Relaxed structures from a DFT study of these cases:
- N on Si's site near the interface of pseudomorphic Si0.75Ge0.25 on Si(001)
- N on Si's site with added H near the interface of pseudomorphic Si0.75Ge0.25 on Si(001)

They can include metastable forms and reference structures, such as a clean host or a free molecule. Learned potentials proposed many of the starting structures, and made any amorphous part.

A periodic cell (Ge30NSi209, charge +1), relaxed in r2SCAN:
240
Lattice="12.174 0 0 0 12.174 0 0 0 32.9198" pbc="T T T"
Si 7.913 0.601 0.685
Si 11.56 1.856 0.691
Si 3.037 3.034 0.71
Si 6.679 4.288 0.689
Ge 10.342 5.476 0.715
Si 1.83 6.687 0.709
Si 5.471 7.928 0.702
Ge 9.121 9.137 0.712
Ge 0.628 10.312 0.69
Si 4.268 11.568 0.713
Ge 0.011 0.027 2.088
Si 3.659 1.216 2.082
Ge 7.309 2.443 2.084
Si 10.968 3.633 2.108
Si 2.407 4.851 2.064
Si 6.106 6.11 2.056
Si 9.75 7.31 2.12
Si 1.23 8.482 2.109
Si 4.856 9.739 2.086
Si 8.472 10.979 2.088
Ge 4.251 5.494 3.443
Si 7.912 6.706 3.442
Si 1.864 0.607 3.471
Si 5.47 1.794 3.465
Si 9.163 3.025 3.482
Si 0.604 4.272 3.465
Si 11.582 7.891 3.479
Si 3.042 9.133 3.469
Si 6.671 10.348 3.464
Ge 10.308 11.564 3.5
Si 3.614 7.314 4.847
Si 7.295 8.51 4.798
Si 10.974 9.705 4.835
Si 2.467 10.97 4.83
Si 6.09 12.172 4.845
Si 9.723 1.238 4.9
Ge 1.211 2.43 4.876
Ge 4.871 3.622 4.882
Ge 8.533 4.872 4.86
Si 0.006 6.073 4.863
Si 7.891 0.63 6.231
Si 1.826 6.674 6.233
Ge 5.482 7.874 6.215
Ge 9.137 9.071 6.21
Ge 0.623 10.358 6.23
Si 4.265 11.606 6.209
Si 11.539 1.816 6.28
Si 3.034 3.04 6.292
Si 6.709 4.243 6.272
Si 10.384 5.455 6.26
Si 3.661 1.215 7.63
Si 7.307 2.428 7.631
Si 10.96 3.64 7.65
Si 2.432 4.867 7.635
Si 6.08 6.04 7.638
Si 9.723 7.239 7.628
Si 1.213 8.489 7.593
Ge 4.886 9.776 7.61
Ge 8.541 10.964 7.623
Si 0.007 0.015 7.654
Si 1.844 0.611 9.006
Si 5.482 1.84 8.995
Si 9.128 3.017 9.011
Si 0.618 4.251 9.013
Si 4.264 5.427 9.008
Si 7.905 6.637 8.987
Ge 11.559 7.901 9.01
Ge 3.013 9.129 9.011
Si 6.715 10.343 9.015
Si 10.381 11.56 9.031
Ge 6.123 0.013 10.394
Si 9.736 1.194 10.379
Si 1.259 2.435 10.372
Si 4.869 3.623 10.405
Si 8.485 4.831 10.37
Si 0.029 6.061 10.394
Ge 3.665 7.256 10.422
Ge 7.316 8.489 10.391
Si 10.959 9.745 10.419
Si 2.395 10.966 10.396
Ge 10.323 5.492 11.745
Si 7.958 0.615 11.805
Ge 11.597 1.774 11.753
Si 3.049 3.016 11.784
Si 6.689 4.245 11.777
Si 1.814 6.652 11.802
Si 5.503 7.858 11.814
Si 9.144 9.142 11.788
Si 0.616 10.32 11.779
Ge 4.242 11.55 11.794
Si 7.331 2.442 13.148
Si 1.247 8.502 13.138
Si 3.609 1.196 13.187
Ge 10.959 3.637 13.177
Si 2.458 4.84 13.155
Si 6.096 6.053 13.187
Si 9.704 7.321 13.153
Ge 4.905 9.684 13.229
Si 8.533 10.95 13.164
Si 0.017 12.111 13.172
Ge 5.485 1.806 14.539
Si 0.657 4.22 14.512
Ge 11.563 7.921 14.523
Si 10.356 11.539 14.518
Si 1.818 0.508 14.565
Si 9.107 3.07 14.558
Si 4.257 5.463 14.55
Si 7.917 6.692 14.551
Si 3.024 9.079 14.575
Si 6.773 10.32 14.602
Ge 9.716 1.199 15.907
Ge 1.24 2.388 15.916
Si 4.89 3.664 15.927
Si 8.539 4.895 15.936
Ge 0.041 6.031 15.915
Si 3.654 7.282 15.941
Si 10.943 9.756 15.924
Si 6.079 12.123 15.935
Si 7.376 8.486 15.985
Si 2.393 10.858 15.978
Si 7.877 0.576 17.302
Si 11.562 1.794 17.297
Si 3.092 3.028 17.289
Si 6.718 4.271 17.283
Si 10.374 5.468 17.319
Si 1.839 6.681 17.336
Si 5.493 7.903 17.282
Si 4.236 11.524 17.281
Si 9.237 9.076 17.38
Si 0.541 10.237 17.376
Si 3.661 1.196 18.637
Si 7.306 2.429 18.64
Si 10.979 3.625 18.639
Si 2.495 4.852 18.642
Si 6.189 6.117 18.648
Si 4.771 9.689 18.645
Si 12.169 12.147 18.648
Si 8.472 10.915 18.651
Si 10.093 7.306 18.8
Si 0.94 8.319 18.802
N 11.678 7.588 19.753
Si 1.813 0.633 19.995
Si 5.478 1.826 20.002
Si 9.137 3.046 19.991
Si 0.623 4.311 19.972
Si 4.325 5.502 19.999
Si 8.069 6.734 20.009
Si 2.895 9.08 20.015
Si 6.625 10.32 20.003
Si 10.306 11.587 19.974
Si 12.106 6.315 21.048
Si 1.21 2.478 21.349
Si 2.428 10.976 21.347
Si 9.725 1.239 21.391
Si 4.874 3.661 21.356
Si 8.519 4.871 21.363
Si 3.659 7.315 21.358
Si 7.297 8.517 21.353
Si 6.075 12.171 21.356
Si 10.873 9.97 21.534
Si 10.382 5.587 22.591
Si 1.742 6.767 22.595
Si 7.893 0.621 22.721
Si 11.567 1.866 22.709
Si 3.034 3.073 22.706
Si 6.69 4.272 22.719
Si 5.477 7.92 22.721
Si 9.086 9.128 22.749
Si 0.639 10.378 22.744
Si 4.251 11.579 22.718
Si 10.974 3.744 24.009
Si 2.368 4.925 24.002
Si 12.146 0.054 24.093
Si 3.643 1.243 24.068
Si 7.296 2.456 24.081
Si 6.075 6.097 24.077
Si 9.741 7.308 24.076
Si 1.21 8.528 24.075
Si 4.866 9.753 24.073
Si 8.518 11.005 24.103
Si 1.83 0.625 25.438
Si 5.467 1.843 25.435
Si 9.146 3.093 25.392
Si 0.601 4.292 25.418
Si 4.213 5.508 25.391
Si 7.907 6.702 25.433
Si 11.559 7.93 25.439
Si 3.041 9.142 25.433
Si 6.684 10.355 25.444
Si 10.345 11.589 25.458
Si 6.082 0.022 26.798
Si 9.741 1.269 26.787
Si 1.204 2.462 26.786
Si 4.837 3.68 26.769
Si 8.515 4.881 26.795
Si 12.166 6.103 26.801
Si 3.642 7.315 26.791
Si 7.306 8.53 26.798
Si 10.955 9.754 26.807
Si 2.432 10.969 26.795
Si 7.911 0.637 28.148
Si 6.673 4.274 28.14
Si 5.474 7.917 28.149
Si 11.565 1.85 28.161
Si 3.036 3.057 28.151
Si 10.339 5.487 28.16
Si 1.822 6.71 28.159
Si 9.127 9.145 28.164
Si 0.611 10.361 28.162
Si 4.257 11.576 28.161
Si 0.002 0.016 29.518
Si 3.647 1.234 29.52
Si 7.284 2.452 29.515
Si 10.951 3.669 29.533
Si 2.428 4.882 29.519
Si 6.075 6.093 29.516
Si 9.73 7.313 29.521
Si 1.219 8.534 29.525
Si 4.87 9.743 29.512
Si 8.521 10.982 29.516
Si 1.825 0.618 30.887
Si 5.469 1.835 30.892
Si 9.115 3.05 30.881
Si 0.612 4.272 30.889
Si 4.253 5.484 30.889
Si 7.899 6.703 30.877
Si 11.562 7.915 30.875
Si 3.054 9.132 30.884
Si 6.692 10.361 30.875
Si 10.35 11.583 30.878
Si 8.492 4.873 32.236
Si 0.016 6.104 32.246
Si 7.275 8.524 32.235
Si 10.951 9.743 32.218
Si 2.471 10.967 32.236
Si 6.083 0.004 32.252
Si 9.736 1.227 32.252
Si 1.217 2.443 32.252
Si 4.854 3.659 32.26
Si 3.648 7.308 32.262

A periodic cell (Ge30NSi209, net moment 1 μB), relaxed in r2SCAN:
240
Lattice="12.174 0 0 0 12.174 0 0 0 32.9198" pbc="T T T"
Si 7.907 0.598 0.683
Si 11.555 1.853 0.687
Si 3.031 3.03 0.707
Si 6.673 4.284 0.685
Ge 10.337 5.472 0.71
Si 1.822 6.682 0.705
Si 5.461 7.922 0.699
Ge 9.113 9.134 0.709
Ge 0.62 10.309 0.688
Si 4.261 11.563 0.711
Ge 0.01 0.027 2.087
Si 3.658 1.215 2.08
Ge 7.309 2.443 2.082
Si 10.968 3.633 2.104
Si 2.407 4.85 2.061
Si 6.105 6.108 2.053
Si 9.75 7.31 2.116
Si 1.229 8.481 2.106
Si 4.855 9.737 2.084
Si 8.471 10.979 2.086
Ge 4.251 5.498 3.441
Si 7.912 6.711 3.438
Si 1.864 0.611 3.469
Si 5.47 1.798 3.463
Si 9.164 3.03 3.478
Si 0.605 4.275 3.462
Si 11.581 7.896 3.477
Si 3.04 9.137 3.468
Si 6.671 10.354 3.461
Ge 10.307 11.569 3.498
Si 6.094 0.006 4.844
Si 3.62 7.323 4.847
Si 7.303 8.521 4.794
Si 10.981 9.713 4.833
Si 2.472 10.977 4.83
Si 9.729 1.246 4.898
Ge 1.218 2.437 4.874
Ge 4.877 3.629 4.881
Ge 8.54 4.881 4.856
Si 0.012 6.08 4.86
Si 7.896 0.644 6.229
Si 1.832 6.686 6.232
Ge 5.49 7.892 6.213
Ge 9.144 9.085 6.208
Ge 0.628 10.37 6.231
Si 4.27 11.619 6.21
Si 11.546 1.826 6.278
Si 3.041 3.052 6.292
Si 6.716 4.257 6.268
Si 10.391 5.467 6.256
Si 3.671 1.23 7.632
Si 7.318 2.445 7.629
Si 10.973 3.654 7.645
Si 2.444 4.883 7.634
Si 6.096 6.061 7.631
Si 9.738 7.254 7.624
Si 1.226 8.504 7.594
Ge 4.9 9.795 7.614
Ge 8.555 10.982 7.622
Si 0.017 0.031 7.656
Si 1.854 0.632 9.008
Si 5.494 1.862 8.995
Si 9.143 3.035 9.006
Si 0.629 4.269 9.011
Si 4.281 5.455 8.998
Si 7.923 6.656 8.982
Ge 11.572 7.92 9.011
Ge 3.025 9.148 9.014
Si 6.732 10.368 9.017
Si 10.391 11.581 9.036
Ge 6.148 0.044 10.399
Si 9.751 1.22 10.385
Si 1.27 2.458 10.374
Si 4.891 3.659 10.395
Si 8.512 4.852 10.362
Si 0.046 6.082 10.395
Ge 3.685 7.276 10.425
Ge 7.341 8.512 10.386
Si 10.975 9.767 10.421
Si 2.411 10.989 10.397
Ge 10.343 5.517 11.748
Si 7.979 0.65 11.823
Ge 11.607 1.804 11.765
Si 3.067 3.068 11.767
Si 6.72 4.266 11.765
Si 1.831 6.678 11.804
Si 5.532 7.879 11.808
Si 9.161 9.167 11.793
Si 0.631 10.348 11.782
Ge 4.263 11.579 11.788
Si 3.646 1.257 13.15
Si 1.266 8.53 13.136
Si 7.362 2.489 13.169
Ge 10.979 3.672 13.195
Si 2.469 4.872 13.167
Si 6.14 6.07 13.171
Si 9.729 7.346 13.158
Ge 4.94 9.711 13.214
Si 8.557 10.978 13.174
Si 0.033 12.139 13.179
Si 1.861 0.594 14.512
Ge 5.503 1.843 14.539
Si 0.664 4.269 14.546
Si 4.304 5.479 14.522
Ge 11.583 7.954 14.53
Si 10.376 11.56 14.54
Si 9.134 3.125 14.597
Si 7.947 6.712 14.558
Si 3.058 9.113 14.55
Si 6.796 10.344 14.608
Ge 9.738 1.233 15.92
Ge 1.249 2.42 15.929
Si 4.897 3.693 15.935
Si 3.716 7.303 15.889
Si 2.477 10.962 15.881
Si 6.112 12.161 15.93
Si 8.575 4.958 15.998
Ge 0.043 6.086 15.958
Si 7.412 8.505 15.987
Si 10.975 9.774 15.951
Si 0.653 10.389 17.248
Si 7.9 0.602 17.31
Si 11.572 1.824 17.323
Si 3.086 3.073 17.311
Si 6.724 4.286 17.296
Si 1.919 6.713 17.279
Si 5.524 7.923 17.274
Si 4.274 11.57 17.272
Si 10.398 5.562 17.434
Si 9.251 9.09 17.414
Si 1.372 8.588 18.531
Si 3.662 1.224 18.643
Si 4.902 9.75 18.626
Si 7.306 2.438 18.651
Si 10.956 3.647 18.665
Si 2.443 4.897 18.663
Si 6.109 6.104 18.651
Si 8.531 10.95 18.652
Si 0.009 12.158 18.654
Si 9.933 7.366 18.985
Si 1.81 0.669 20
Si 5.478 1.827 20.011
Si 9.142 2.982 20.02
Si 0.546 4.423 20
Si 4.27 5.503 20.015
Si 7.929 6.679 20.041
Si 3.075 9.175 19.989
Si 6.711 10.332 20.011
Si 10.394 11.396 19.999
N 11.114 7.761 20.341
Si 11.925 6.362 21.224
Si 10.924 9.368 21.224
Si 1.167 2.53 21.345
Si 2.405 10.982 21.347
Si 9.755 1.105 21.352
Si 4.845 3.655 21.364
Si 8.491 4.817 21.382
Si 3.609 7.33 21.354
Si 7.261 8.493 21.387
Si 6.074 12.16 21.36
Si 1.693 6.764 22.611
Si 0.546 10.233 22.606
Si 7.904 0.582 22.717
Si 11.547 1.812 22.7
Si 3.004 3.061 22.708
Si 6.661 4.241 22.735
Si 10.307 5.483 22.711
Si 5.426 7.909 22.734
Si 9.107 9.085 22.715
Si 4.233 11.567 22.715
Si 2.343 4.912 24
Si 12.132 12.104 23.994
Si 3.618 1.222 24.064
Si 7.283 2.412 24.077
Si 10.933 3.643 24.057
Si 6.048 6.079 24.082
Si 9.688 7.278 24.101
Si 1.194 8.524 24.079
Si 4.84 9.743 24.084
Si 8.513 10.932 24.069
Si 1.782 0.566 25.387
Si 5.447 1.815 25.429
Si 9.107 3.041 25.428
Si 0.577 4.258 25.417
Si 4.187 5.488 25.394
Si 11.534 7.903 25.432
Si 3.018 9.13 25.441
Si 6.678 10.335 25.432
Si 10.333 11.553 25.421
Si 7.868 6.681 25.458
Si 9.725 1.212 26.785
Si 1.187 2.411 26.757
Si 4.822 3.656 26.764
Si 8.49 4.854 26.804
Si 12.146 6.078 26.794
Si 3.623 7.299 26.791
Si 7.278 8.516 26.807
Si 10.937 9.732 26.795
Si 2.41 10.955 26.793
Si 6.065 12.165 26.791
Si 7.893 0.604 28.147
Si 11.549 1.824 28.149
Si 3.013 3.025 28.133
Si 6.65 4.252 28.146
Si 10.321 5.468 28.158
Si 1.801 6.689 28.154
Si 5.45 7.903 28.156
Si 9.11 9.129 28.16
Si 0.589 10.343 28.156
Si 4.239 11.559 28.155
Si 12.163 0 29.514
Si 3.636 1.216 29.516
Si 7.275 2.428 29.512
Si 10.94 3.647 29.523
Si 2.416 4.857 29.505
Si 6.059 6.077 29.517
Si 9.717 7.298 29.516
Si 1.203 8.518 29.519
Si 4.851 9.73 29.513
Si 8.505 10.959 29.52
Si 1.814 0.606 30.882
Si 5.458 1.821 30.889
Si 9.105 3.037 30.875
Si 0.6 4.258 30.88
Si 4.236 5.469 30.883
Si 7.886 6.691 30.874
Si 11.548 7.904 30.871
Si 3.036 9.12 30.882
Si 6.676 10.346 30.877
Si 10.337 11.572 30.876
Si 9.73 1.219 32.25
Si 1.211 2.435 32.248
Si 8.487 4.864 32.23
Si 0.01 6.094 32.239
Si 7.265 8.513 32.234
Si 10.944 9.735 32.215
Si 2.462 10.959 32.234
Si 4.848 3.649 32.256
Si 3.638 7.297 32.257
Si 6.075 12.168 32.251

A periodic cell (Ge30NSi209, charge +1), relaxed in r2SCAN:
240
Lattice="12.174 0 0 0 12.174 0 0 0 32.9198" pbc="T T T"
Si 7.907 0.606 0.682
Si 11.554 1.863 0.691
Si 3.033 3.04 0.708
Si 6.674 4.293 0.685
Ge 10.337 5.483 0.711
Si 1.825 6.692 0.706
Si 5.465 7.933 0.696
Ge 9.114 9.142 0.707
Ge 0.623 10.317 0.688
Si 4.264 11.573 0.709
Ge 0.01 0.034 2.086
Si 3.657 1.223 2.079
Ge 7.307 2.451 2.082
Si 10.964 3.642 2.107
Si 2.405 4.859 2.063
Si 6.103 6.117 2.053
Si 9.747 7.318 2.118
Si 1.228 8.488 2.107
Si 4.854 9.745 2.083
Si 8.47 10.985 2.085
Ge 4.251 5.502 3.442
Si 7.911 6.713 3.44
Si 1.864 0.615 3.469
Si 5.47 1.801 3.464
Si 9.162 3.033 3.482
Si 0.603 4.28 3.464
Si 11.581 7.899 3.478
Si 3.041 9.14 3.467
Si 6.67 10.355 3.462
Ge 10.307 11.572 3.497
Si 6.092 0.006 4.844
Si 3.615 7.325 4.848
Si 7.296 8.52 4.798
Si 10.976 9.715 4.834
Si 2.47 10.979 4.83
Si 9.726 1.246 4.9
Ge 1.214 2.439 4.875
Ge 4.873 3.63 4.882
Ge 8.533 4.882 4.86
Si 0.007 6.082 4.863
Si 7.894 0.64 6.232
Si 1.829 6.683 6.235
Ge 5.485 7.883 6.217
Ge 9.141 9.08 6.21
Ge 0.627 10.367 6.23
Si 4.269 11.615 6.21
Si 11.545 1.823 6.281
Si 3.038 3.049 6.293
Si 6.712 4.252 6.273
Si 10.387 5.464 6.26
Si 3.668 1.224 7.633
Si 7.312 2.438 7.634
Si 10.966 3.648 7.649
Si 2.438 4.878 7.637
Si 6.084 6.05 7.64
Si 9.729 7.25 7.629
Si 1.219 8.501 7.595
Ge 4.891 9.788 7.614
Ge 8.547 10.976 7.626
Si 0.016 0.025 7.658
Si 1.856 0.615 9.012
Si 5.489 1.848 9.001
Si 9.138 3.024 9.011
Si 0.625 4.259 9.013
Si 4.271 5.437 9.012
Si 7.912 6.647 8.987
Ge 11.568 7.911 9.012
Ge 3.021 9.139 9.016
Si 6.725 10.352 9.018
Si 10.392 11.566 9.035
Ge 6.13 0.024 10.402
Si 9.744 1.203 10.384
Si 1.267 2.445 10.374
Si 4.875 3.635 10.411
Si 8.497 4.84 10.365
Si 0.04 6.073 10.396
Ge 3.676 7.268 10.429
Ge 7.326 8.501 10.396
Si 10.97 9.756 10.427
Si 2.409 10.976 10.409
Ge 10.334 5.504 11.742
Si 7.975 0.611 11.811
Ge 11.611 1.773 11.756
Si 3.053 3.022 11.789
Si 6.707 4.253 11.772
Si 1.825 6.663 11.807
Si 5.517 7.869 11.821
Si 9.157 9.149 11.794
Si 0.629 10.329 11.789
Ge 4.261 11.552 11.812
Si 7.333 2.446 13.14
Si 1.267 8.515 13.15
Si 3.612 1.207 13.195
Ge 10.968 3.651 13.175
Si 2.468 4.856 13.165
Si 6.124 6.062 13.183
Si 9.721 7.33 13.161
Si 8.549 10.952 13.183
Si 0.025 12.12 13.192
Ge 4.935 9.69 13.255
Ge 5.495 1.81 14.535
Si 9.127 3.047 14.542
Si 0.663 4.214 14.516
Si 4.293 5.457 14.537
Ge 11.578 7.937 14.527
Si 10.373 11.528 14.542
Si 1.831 0.507 14.58
Si 7.94 6.705 14.562
Si 3.047 9.085 14.589
Si 6.815 10.309 14.64
Ge 9.72 1.203 15.921
Ge 1.244 2.398 15.937
Si 4.91 3.668 15.931
Si 8.534 4.884 15.922
Ge 0.048 6.062 15.934
Si 3.718 7.276 15.922
Si 6.083 12.132 15.93
Si 7.448 8.485 16.05
Si 10.973 9.757 15.968
Si 2.405 10.861 16.003
Si 10.39 5.37 17.239
Si 7.862 0.605 17.296
Si 11.568 1.783 17.305
Si 3.12 3.011 17.29
Si 6.73 4.285 17.298
Si 1.924 6.635 17.29
Si 5.538 7.907 17.296
Si 4.257 11.521 17.289
Si 0.574 10.212 17.415
Si 9.322 9.084 17.487
Si 3.666 1.181 18.648
Si 2.548 4.832 18.644
Si 7.306 2.449 18.654
Si 10.979 3.64 18.67
Si 6.27 6.153 18.675
Si 4.812 9.693 18.651
Si 8.47 10.98 18.654
Si 12.14 12.133 18.684
Si 1.072 8.24 18.773
Si 10.268 8.034 19.527
N 11.935 7.357 19.661
Si 1.819 0.585 19.997
Si 5.48 1.823 20.01
Si 9.121 3.09 20.014
Si 0.685 4.227 19.968
Si 4.383 5.503 20.006
Si 2.959 9.057 20.008
Si 6.645 10.332 20.014
Si 10.25 11.669 20.019
Si 8.169 6.812 20.053
Si 0.044 6.209 21.041
Si 10.675 9.755 21.256
Si 2.378 10.913 21.344
Si 9.694 1.294 21.394
Si 1.225 2.415 21.359
Si 4.887 3.659 21.366
Si 8.538 4.92 21.375
Si 3.672 7.293 21.37
Si 7.263 8.541 21.405
Si 6.055 12.171 21.371
Si 10.423 5.598 22.583
Si 1.773 6.723 22.616
Si 0.475 10.276 22.587
Si 7.874 0.634 22.736
Si 11.555 1.855 22.713
Si 3.042 3.054 22.709
Si 6.702 4.288 22.722
Si 5.453 7.919 22.745
Si 4.21 11.556 22.709
Si 9.025 9.203 22.793
Si 10.981 3.743 24.007
Si 2.384 4.898 24.019
Si 9.731 7.338 24.044
Si 1.168 8.529 24.015
Si 12.119 12.138 24.008
Si 3.628 1.221 24.068
Si 7.287 2.466 24.086
Si 6.073 6.099 24.089
Si 4.84 9.757 24.086
Si 8.464 11.018 24.141
Si 1.78 0.593 25.391
Si 5.452 1.842 25.434
Si 9.145 3.099 25.391
Si 0.599 4.286 25.423
Si 4.216 5.5 25.404
Si 7.916 6.709 25.423
Si 11.547 7.929 25.42
Si 2.993 9.142 25.404
Si 10.332 11.59 25.444
Si 6.646 10.374 25.469
Si 6.052 0.03 26.816
Si 9.739 1.267 26.777
Si 1.189 2.435 26.764
Si 4.829 3.673 26.776
Si 8.509 4.886 26.79
Si 12.156 6.106 26.79
Si 3.618 7.323 26.773
Si 7.293 8.534 26.79
Si 10.942 9.754 26.792
Si 2.405 10.968 26.779
Si 7.904 0.64 28.141
Si 3.016 3.047 28.14
Si 6.668 4.274 28.137
Si 5.457 7.92 28.135
Si 11.556 1.85 28.157
Si 10.333 5.49 28.156
Si 1.808 6.712 28.153
Si 9.118 9.147 28.155
Si 0.593 10.361 28.156
Si 4.225 11.581 28.159
Si 12.164 0.018 29.515
Si 3.627 1.235 29.522
Si 7.281 2.453 29.513
Si 10.945 3.671 29.527
Si 2.416 4.879 29.507
Si 6.061 6.096 29.505
Si 9.722 7.316 29.514
Si 1.208 8.538 29.518
Si 4.856 9.746 29.502
Si 8.513 10.984 29.509
Si 1.811 0.622 30.889
Si 5.461 1.837 30.885
Si 9.111 3.054 30.879
Si 0.605 4.277 30.886
Si 4.242 5.484 30.88
Si 7.888 6.707 30.868
Si 11.553 7.92 30.871
Si 3.044 9.134 30.878
Si 6.682 10.365 30.867
Si 10.341 11.587 30.876
Si 6.077 0.008 32.246
Si 8.485 4.88 32.23
Si 0.01 6.109 32.242
Si 7.267 8.529 32.227
Si 10.945 9.748 32.215
Si 2.464 10.97 32.233
Si 9.731 1.232 32.251
Si 1.209 2.45 32.253
Si 4.848 3.663 32.254
Si 3.641 7.31 32.255
